Relaxed structures from a DFT study of one Nb atom on free-standing pristine monolayer 1T-PtSe2

They can include metastable forms and reference structures, such as a clean host or a free molecule. Learned potentials proposed many of the starting structures, and made any amorphous part.

A slab (NbPt16Se32, net moment 3 μB), relaxed in r2SCAN+rVV10:
49
Lattice="14.737 0 0 -7.3685 12.7626 0 0 0 17" pbc="T T F"
Se 4.717 2.721 6.839
Se 1.145 2.812 6.758
Se -4.362 12.345 6.762
Se 2.799 5.886 6.928
Se -0.872 12.24 6.928
Se 8.416 2.692 7.014
Se -0.944 5.831 7.005
Se 6.541 5.941 7.017
Se -2.79 9.028 7.007
Se 0.892 9.022 7.02
Se 10.161 5.866 7.064
Se 4.573 9.059 7.134
Se 2.764 12.191 7.134
Se 12.05 2.557 7.207
Se 8.241 9.152 7.207
Se 6.401 12.201 7.356
Pt 2.913 1.681 8.12
Pt 6.498 1.625 8.232
Pt 4.658 4.812 8.233
Pt 0.953 4.794 8.266
Pt -0.954 7.956 8.336
Pt -2.74 11.189 8.268
Pt -0.729 1.69 8.364
Pt -2.744 4.772 8.388
Pt 8.333 4.81 8.371
Pt 2.713 7.936 8.362
Pt -4.606 7.997 8.391
Pt 0.861 11.142 8.362
Pt -6.27 11.281 8.366
Pt 10.138 1.552 8.479
Pt 6.415 8.002 8.481
Pt 4.338 11.012 8.629
Se 4.663 0.58 9.534
Se 2.834 3.747 9.533
Se 6.456 3.725 9.607
Se 8.189 0.516 9.681
Se 10.145 3.724 9.736
Se -0.827 3.765 9.669
Se 4.542 6.832 9.683
Se -2.766 6.909 9.686
Se 0.875 6.864 9.662
Se 8.299 6.92 9.738
Se -0.985 10.085 9.663
Se -4.521 10.161 9.672
Se 1.216 0.7 9.76
Se 2.484 9.942 9.835
Nb 6.432 12.223 9.923
Se 11.42 0.192 10.242
Se 5.876 9.794 10.241

A slab (NbPt16Se32, net moment 1 μB), relaxed in r2SCAN+rVV10:
49
Lattice="14.737 0 0 -7.3685 12.7626 0 0 0 17" pbc="T T F"
Pt -0.412 1.301 6.797
Se 1.298 2.955 6.97
Se 6.379 11.756 6.97
Se -4.63 12.245 7.247
Se 4.662 2.675 7.28
Se 8.309 2.65 7.349
Se 11.895 2.704 7.279
Se 6.458 5.843 7.288
Se 10.149 5.837 7.349
Se -0.948 5.863 7.348
Se 2.743 5.879 7.323
Se -2.773 9.036 7.323
Se 0.904 9.05 7.345
Se 4.57 9.043 7.323
Se 8.304 8.983 7.28
Se -0.922 12.242 7.323
Se 2.738 12.247 7.348
Pt 2.771 1.627 8.553
Pt 0.932 4.821 8.625
Pt 4.611 4.799 8.615
Pt 6.439 7.966 8.615
Pt 4.581 11.14 8.625
Pt 8.266 11.145 8.553
Pt -2.787 11.181 8.618
Pt 6.447 1.603 8.653
Pt 10.113 1.594 8.712
Pt -2.771 4.803 8.712
Pt 8.286 4.788 8.653
Pt -0.939 7.99 8.67
Pt 2.748 7.985 8.667
Pt 10.125 7.973 8.653
Pt 0.901 11.177 8.67
Nb 13.552 1.747 9.092
Se 0.931 0.526 9.896
Se 4.553 0.539 9.939
Se 2.769 3.719 9.926
Se -4.638 10.145 9.939
Se 6.454 10.1 9.926
Se 8.253 0.525 10.02
Se 6.431 3.738 9.963
Se 10.104 3.739 10.027
Se -2.776 6.948 10.02
Se 0.904 6.927 10.007
Se 4.604 6.914 9.966
Se 8.268 6.919 9.963
Se -0.957 10.124 9.982
Se 2.742 10.111 10.007
Se 11.803 0.385 10.203
Se -0.879 3.943 10.202

A slab (NbPt16Se32, net moment 1 μB), relaxed in r2SCAN+rVV10:
49
Lattice="14.737 0 0 -7.3685 12.7626 0 0 0 17" pbc="T T F"
Se 4.752 2.745 6.839
Se 1.18 2.836 6.758
Se -4.326 12.369 6.761
Se 2.834 5.91 6.927
Se -0.837 12.264 6.928
Se 8.452 2.716 7.014
Se -0.909 5.855 7.004
Se 6.576 5.965 7.016
Se 0.927 9.046 7.02
Se -2.755 9.052 7.006
Se 10.197 5.89 7.063
Se 4.608 9.083 7.134
Se 2.799 12.215 7.134
Se 12.085 2.581 7.207
Se 8.276 9.176 7.207
Se 6.436 12.225 7.356
Pt 2.948 1.705 8.12
Pt 6.533 1.649 8.232
Pt 4.693 4.836 8.233
Pt 0.988 4.818 8.265
Pt -0.919 7.98 8.336
Pt -2.705 11.213 8.268
Pt -0.694 1.715 8.365
Pt -2.709 4.796 8.388
Pt 8.368 4.834 8.371
Pt -4.571 8.021 8.39
Pt 2.748 7.96 8.362
Pt 0.896 11.166 8.362
Pt -6.235 11.305 8.365
Pt 10.173 1.576 8.479
Pt 6.45 8.026 8.48
Pt 4.373 11.036 8.629
Se 4.698 0.604 9.533
Se 2.869 3.771 9.533
Se 6.492 3.749 9.607
Se 8.224 0.54 9.681
Se 10.18 3.748 9.736
Se -0.792 3.789 9.669
Se -2.731 6.933 9.685
Se 0.909 6.888 9.662
Se 4.577 6.856 9.682
Se 8.334 6.945 9.738
Se -0.95 10.109 9.663
Se -4.486 10.185 9.671
Se 1.251 0.724 9.76
Se 2.519 9.966 9.835
Nb 6.467 12.247 9.923
Se 11.455 0.215 10.242
Se 5.912 9.818 10.241

A slab (NbPt16Se32, net moment 3 μB), relaxed in r2SCAN+rVV10:
49
Lattice="14.737 0 0 -7.3685 12.7626 0 0 0 17" pbc="T T F"
Pt -5.862 10.829 6.789
Se 8.201 8.559 6.943
Se -4.232 12.547 6.943
Se 6.276 12.329 7.131
Se 0.891 2.676 7.331
Se 4.647 2.735 7.287
Se 8.3 2.652 7.294
Se 6.402 5.776 7.287
Se 10.144 5.816 7.305
Se -0.948 5.856 7.319
Se 2.739 5.863 7.349
Se -2.817 9.071 7.253
Se 0.902 9.059 7.319
Se 4.576 9.058 7.331
Se -0.886 12.237 7.305
Se 12.015 2.64 7.371
Se 2.8 12.204 7.371
Pt 10.07 7.975 8.549
Pt -2.793 11.221 8.549
Pt 2.778 1.647 8.598
Pt 6.449 1.61 8.622
Pt 8.278 4.777 8.622
Pt 6.41 7.938 8.598
Pt -0.966 8.002 8.612
Pt 10.141 1.59 8.663
Pt 13.819 1.578 8.698
Pt 0.894 4.803 8.66
Pt 4.583 4.799 8.677
Pt 11.962 4.787 8.66
Pt 2.734 7.991 8.66
Pt 0.914 11.177 8.66
Pt 4.622 11.173 8.699
Nb 7.763 11.471 8.942
Se -4.731 10.176 9.835
Se 4.594 0.553 9.912
Se 8.265 6.912 9.912
Se -2.812 6.967 9.942
Se -0.993 10.119 9.942
Se 11.974 0.531 10.047
Se 8.276 0.55 9.971
Se -0.926 3.732 10.007
Se 2.737 3.737 9.996
Se 6.443 3.725 9.968
Se 10.109 3.724 9.971
Se 0.872 6.941 9.973
Se 4.579 6.928 9.996
Se 2.752 10.103 10.007
Se 0.969 0.715 10.211
Se 6.312 9.97 10.211

A slab (NbPt16Se32, net moment 3 μB), relaxed in r2SCAN+rVV10:
49
Lattice="14.737 0 0 -7.3685 12.7626 0 0 0 17" pbc="T T F"
Se -4.572 12.235 6.24
Se 6.346 12.308 6.215
Se 8.311 2.688 6.321
Se 10.074 5.723 6.258
Se -2.802 9.072 6.328
Se 0.865 2.641 6.411
Se 11.941 2.639 6.353
Se -0.952 5.842 6.369
Se 2.718 5.825 6.414
Se 6.372 5.828 6.403
Se 0.902 9.038 6.392
Se 4.573 9.033 6.4
Se 8.188 9.119 6.36
Se -0.908 12.239 6.419
Se 2.743 12.204 6.405
Se 4.502 2.543 6.504
Pt 10.058 8.049 7.575
Pt 6.439 1.58 7.739
Pt 10.088 1.592 7.691
Pt 13.753 1.592 7.711
Pt 4.546 4.733 7.744
Pt 0.867 4.773 7.727
Pt 8.25 4.788 7.69
Pt 11.912 4.791 7.663
Pt -0.973 7.978 7.674
Pt 2.732 7.962 7.727
Pt 6.407 7.976 7.719
Pt -2.794 11.167 7.655
Pt 4.613 11.165 7.718
Pt 2.608 1.482 7.795
Pt 0.908 11.146 7.752
Nb -6.493 11.501 7.784
Se -2.869 6.956 8.945
Se 11.921 0.535 9.038
Se -1.006 3.73 9.032
Se 10.089 3.729 8.999
Se 0.861 6.912 9.037
Se 8.3 6.957 8.967
Se -1.008 10.096 9.009
Se 2.789 10.099 9.041
Pt -4.819 10.185 9.042
Se 8.272 0.537 9.055
Se 2.689 3.653 9.062
Se 6.419 3.699 9.052
Se 4.567 6.875 9.053
Se 6.451 10.056 9.111
Se 4.395 0.377 9.201
Se 0.751 0.701 9.382
Se -4.264 11.709 10.785

A slab (NbPt16Se32, net moment 3 μB), relaxed in r2SCAN+rVV10:
49
Lattice="14.737 0 0 -7.3685 12.7626 0 0 0 17" pbc="T T F"
Se 11.838 2.795 6.787
Se 6.495 12.049 6.788
Se 8.278 2.662 6.994
Se 6.398 5.823 7.027
Se 10.106 5.837 7.004
Se -2.767 9.04 7.033
Se 0.899 9.04 7.03
Se 4.6 9.032 6.994
Se 8.263 9.027 7.004
Se -0.934 12.215 7.03
Se 2.764 12.234 6.953
Se 4.533 2.645 7.06
Se 2.713 5.797 7.06
Se -0.945 5.853 7.089
Se -4.616 12.212 7.09
Se 0.797 2.589 7.165
Nb 13.291 1.295 8.054
Pt 6.441 1.588 8.341
Pt 10.149 1.592 8.301
Pt 8.26 4.774 8.34
Pt 2.751 7.978 8.341
Pt 6.42 7.961 8.34
Pt 10.11 7.966 8.324
Pt 0.931 11.175 8.338
Pt 4.609 11.187 8.302
Pt 4.561 4.762 8.389
Pt 11.936 4.827 8.402
Pt -0.933 7.988 8.379
Pt 8.304 11.117 8.402
Pt -2.761 11.155 8.379
Pt 2.733 1.544 8.452
Pt 0.859 4.789 8.452
Se 8.328 0.561 9.63
Se 2.806 10.125 9.63
Se 4.641 0.528 9.697
Se 2.709 3.693 9.749
Se 6.428 3.706 9.682
Se 10.102 3.707 9.669
Se 0.933 6.949 9.697
Se 4.579 6.908 9.682
Se 8.266 6.901 9.652
Se -2.808 6.989 9.713
Se -4.564 10.03 9.714
Se -0.91 10.112 9.707
Se 6.417 10.089 9.669
Se 11.808 0.438 9.868
Se 1.291 0.217 10.059
Se -1.01 4.203 10.058
Pt -0.343 1.931 10.213

A slab (NbPt16Se32, net moment 1 μB), relaxed in r2SCAN+rVV10:
49
Lattice="14.737 0 0 -7.3685 12.7626 0 0 0 17" pbc="T T F"
Pt -5.947 10.878 6.796
Se 8.21 8.572 6.972
Se -4.239 12.534 6.971
Se -2.799 9.061 7.248
Se 0.883 2.679 7.349
Se 4.573 2.695 7.324
Se 8.289 2.659 7.289
Se 11.98 2.653 7.349
Se 10.135 5.798 7.281
Se -0.943 5.851 7.324
Se 2.735 5.865 7.346
Se 6.4 5.858 7.323
Se 0.909 9.058 7.324
Se 4.569 9.063 7.348
Se 2.771 12.229 7.35
Se -0.876 12.253 7.282
Se 6.357 12.282 7.279
Pt 2.763 1.637 8.627
Pt 6.441 1.614 8.616
Pt 8.27 4.781 8.616
Pt -0.956 7.997 8.619
Pt 6.412 7.955 8.626
Pt 10.097 7.96 8.554
Pt -2.767 11.205 8.554
Pt 10.117 1.604 8.654
Pt 13.797 1.618 8.713
Pt 0.891 4.805 8.671
Pt 4.579 4.801 8.668
Pt 11.956 4.789 8.654
Pt 2.731 7.992 8.67
Pt 0.909 11.181 8.654
Pt 4.576 11.172 8.713
Nb 8.017 11.327 9.09
Se 4.6 0.534 9.927
Se 8.284 6.915 9.927
Se -2.807 6.96 9.94
Se -4.607 10.104 9.898
Se -0.984 10.117 9.94
Se 8.262 0.553 9.964
Se 11.935 0.554 10.028
Se 2.735 3.743 10.008
Se 6.435 3.729 9.967
Se 10.099 3.735 9.964
Se -0.945 3.763 10.02
Se 0.874 6.94 9.983
Se 4.573 6.928 10.008
Se 2.716 10.104 10.02
Se 0.952 0.759 10.204
Se 6.267 9.964 10.201

A slab (NbPt16Se32, net moment 3 μB), relaxed in r2SCAN+rVV10:
49
Lattice="14.737 0 0 -7.3685 12.7626 0 0 0 17" pbc="T T F"
Se 8.211 8.624 6.634
Se 10.144 5.494 6.943
Se 6.395 5.725 7.048
Se -2.754 9.088 7.01
Se 8.279 2.552 7.106
Se -4.577 12.42 7.113
Se 6.39 12.367 7.134
Se 4.543 2.634 7.216
Se 12.003 2.586 7.209
Se -0.937 5.86 7.159
Se 2.727 5.876 7.186
Se 0.914 9.062 7.165
Se 4.584 9.102 7.16
Se -0.901 12.226 7.162
Se 2.814 12.198 7.23
Se 0.883 2.685 7.309
Pt -5.297 10.235 7.903
Pt 10.103 7.737 8.008
Pt 6.445 7.933 8.329
Pt 8.264 4.702 8.382
Pt -0.971 8.019 8.443
Pt 6.414 1.58 8.499
Pt 10.124 1.564 8.522
Pt 0.892 4.845 8.547
Pt 4.581 4.793 8.487
Pt 11.955 4.757 8.463
Pt 2.756 8.009 8.495
Pt 0.922 11.169 8.512
Pt -2.757 11.276 8.48
Pt 4.643 11.19 8.581
Pt -0.943 1.648 8.666
Pt 2.696 1.648 8.679
Nb 7.784 11.728 9.099
Se 8.334 6.889 9.549
Se -2.912 6.977 9.63
Se 8.259 0.538 9.833
Se 6.428 3.726 9.795
Se 10.09 3.716 9.78
Se 4.633 6.934 9.778
Se 0.88 6.984 9.826
Se -0.979 10.121 9.793
Se 2.777 10.116 9.842
Se 4.596 0.564 9.895
Se -0.967 3.829 9.901
Se 2.763 3.839 9.902
Se 11.941 0.546 9.961
Se 6.352 9.951 10.025
Se -4.68 10.754 10.246
Se 0.834 1.018 10.366

A slab (NbPt16Se32, net moment 3 μB), relaxed in r2SCAN+rVV10:
49
Lattice="14.737 0 0 -7.3685 12.7626 0 0 0 17" pbc="T T F"
Se 1.278 1.059 6.217
Se 6.278 12.066 7.625
Se -4.812 12.389 7.809
Se 11.977 2.709 7.896
Se 8.216 9.113 7.944
Se -0.938 12.229 7.95
Pt 0.714 2.582 7.96
Se 4.518 2.67 7.998
Se 8.314 2.668 7.964
Se -0.911 5.808 8.037
Se 6.388 5.854 7.969
Se 10.093 5.89 7.953
Se 0.879 9.037 8.005
Se 4.522 9.035 7.972
Se -2.791 9.066 7.953
Se 2.711 12.231 7.965
Se 2.658 5.81 8.059
Nb 13.78 1.27 9.218
Pt 8.135 11.284 9.211
Pt 6.434 1.62 9.254
Pt 10.138 1.601 9.287
Pt 4.553 4.788 9.332
Pt 8.259 4.804 9.279
Pt 11.934 4.789 9.287
Pt -0.96 7.978 9.315
Pt 2.702 7.974 9.342
Pt 6.394 7.993 9.279
Pt 10.072 8.033 9.262
Pt -2.771 11.186 9.266
Pt 0.878 11.174 9.313
Pt 4.543 11.173 9.293
Pt 2.733 1.599 9.354
Pt 0.848 4.718 9.43
Se -4.708 10.223 10.503
Se 4.62 0.526 10.587
Se 8.268 0.561 10.6
Se -1.022 3.648 10.646
Se 6.429 3.728 10.613
Se 10.1 3.733 10.606
Se -2.838 6.938 10.602
Se 4.575 6.925 10.636
Se 8.245 6.941 10.592
Se 6.391 10.125 10.595
Se 2.725 3.695 10.678
Se 0.864 7.04 10.746
Se -0.9 10.078 10.682
Se 2.73 10.126 10.65
Se 0.955 0.529 10.769
Se 11.873 0.46 10.783

A slab (NbPt16Se32, net moment 3 μB), relaxed in r2SCAN+rVV10:
49
Lattice="14.737 0 0 -7.3685 12.7626 0 0 0 17" pbc="T T F"
Se 6.359 11.747 6.635
Se 0.844 2.008 6.754
Se 11.88 2.811 6.976
Se 2.73 12.217 7.04
Se 4.559 8.934 7.099
Se 8.288 8.925 7.097
Se -4.615 12.199 7.105
Se 4.548 2.641 7.206
Se 8.304 2.647 7.158
Se 6.406 5.779 7.173
Se 10.159 5.829 7.221
Se -2.784 9.038 7.204
Se 0.879 9.048 7.219
Se -0.952 12.225 7.167
Se 2.615 5.786 7.368
Se -0.877 5.875 7.449
Nb 13.312 1.036 7.905
Pt 4.583 11.115 8.335
Pt 8.222 11.116 8.321
Pt 10.17 1.573 8.42
Pt 2.769 1.487 8.519
Pt 6.448 1.594 8.487
Pt 8.283 4.755 8.504
Pt 6.417 7.918 8.452
Pt 2.744 8.006 8.536
Pt 10.106 7.97 8.512
Pt -2.797 11.183 8.5
Pt 0.913 11.199 8.478
Pt 4.555 4.745 8.556
Pt -0.947 8.061 8.616
Pt -2.766 4.83 8.67
Pt 0.892 5.025 8.989
Pt 0.23 2.527 9.099
Se 6.409 10.078 9.692
Se 4.626 0.538 9.838
Se 8.34 0.565 9.77
Se 6.441 3.702 9.835
Se 10.11 3.661 9.84
Se 4.589 6.902 9.84
Se 8.253 6.888 9.813
Se -4.668 10.129 9.783
Se 2.791 10.177 9.791
Se 0.951 0.343 9.889
Se 11.916 0.395 9.868
Se -2.816 7.038 9.95
Se -0.932 10.211 9.893
Se 2.772 3.675 9.988
Se 0.932 7.268 10.055
Se -0.999 4.14 10.365
